Relaxed crystal structures

Ba2LuPaO6 (Fm-3m), relaxed in r2SCAN:
{"group": "Fm-3m", "cell": {"a": 8.721}, "sites": [["Ba", "8c", 0.25, 0.25, 0.25], ["Lu", "4a", 0, 0, 0], ["Pa", "4b", 0.5, 0.5, 0.5], ["O", "24e", 0.2514, 0, 0]]}

LuAc2AlO6 (Fm-3m), relaxed in r2SCAN:
{"group": "Fm-3m", "cell": {"a": 8.081}, "sites": [["Ac", "8c", 0.25, 0.25, 0.25], ["Lu", "4a", 0, 0, 0], ["Al", "4b", 0.5, 0.5, 0.5], ["O", "24e", 0.2651, 0, 0]]}

Ra2LuPaO6 (Fm-3m), relaxed in r2SCAN:
{"group": "Fm-3m", "cell": {"a": 8.79}, "sites": [["Ra", "8c", 0.25, 0.25, 0.25], ["Lu", "4a", 0, 0, 0], ["Pa", "4b", 0.5, 0.5, 0.5], ["O", "24e", 0.2519, 0, 0]]}

Sr2LuSbO6 (Fm-3m), relaxed in r2SCAN:
{"group": "Fm-3m", "cell": {"a": 8.232}, "sites": [["Sr", "8c", 0.25, 0.25, 0.25], ["Lu", "4a", 0, 0, 0], ["Sb", "4b", 0.5, 0.5, 0.5], ["O", "24e", 0.261, 0, 0]]}

LuAc2GaO6 (Fm-3m), relaxed in r2SCAN:
{"group": "Fm-3m", "cell": {"a": 8.176}, "sites": [["Ac", "8c", 0.25, 0.25, 0.25], ["Lu", "4a", 0, 0, 0], ["Ga", "4b", 0.5, 0.5, 0.5], ["O", "24e", 0.2607, 0, 0]]}

Cs2NaLuCl6 (Fm-3m), relaxed in r2SCAN:
{"group": "Fm-3m", "cell": {"a": 10.66}, "sites": [["Cs", "8c", 0.25, 0.25, 0.25], ["Lu", "4a", 0, 0, 0], ["Na", "4b", 0.5, 0.5, 0.5], ["Cl", "24e", 0.2418, 0, 0]]}

Cs2NaLuBr6 (Fm-3m), relaxed in r2SCAN:
{"group": "Fm-3m", "cell": {"a": 11.25}, "sites": [["Cs", "8c", 0.25, 0.25, 0.25], ["Lu", "4a", 0, 0, 0], ["Na", "4b", 0.5, 0.5, 0.5], ["Br", "24e", 0.2428, 0, 0]]}

Ba2LuBiO6 (Fm-3m), relaxed in r2SCAN:
{"group": "Fm-3m", "cell": {"a": 8.532}, "sites": [["Ba", "8c", 0.25, 0.25, 0.25], ["Lu", "4a", 0, 0, 0], ["Bi", "4b", 0.5, 0.5, 0.5], ["O", "24e", 0.2547, 0, 0]]}
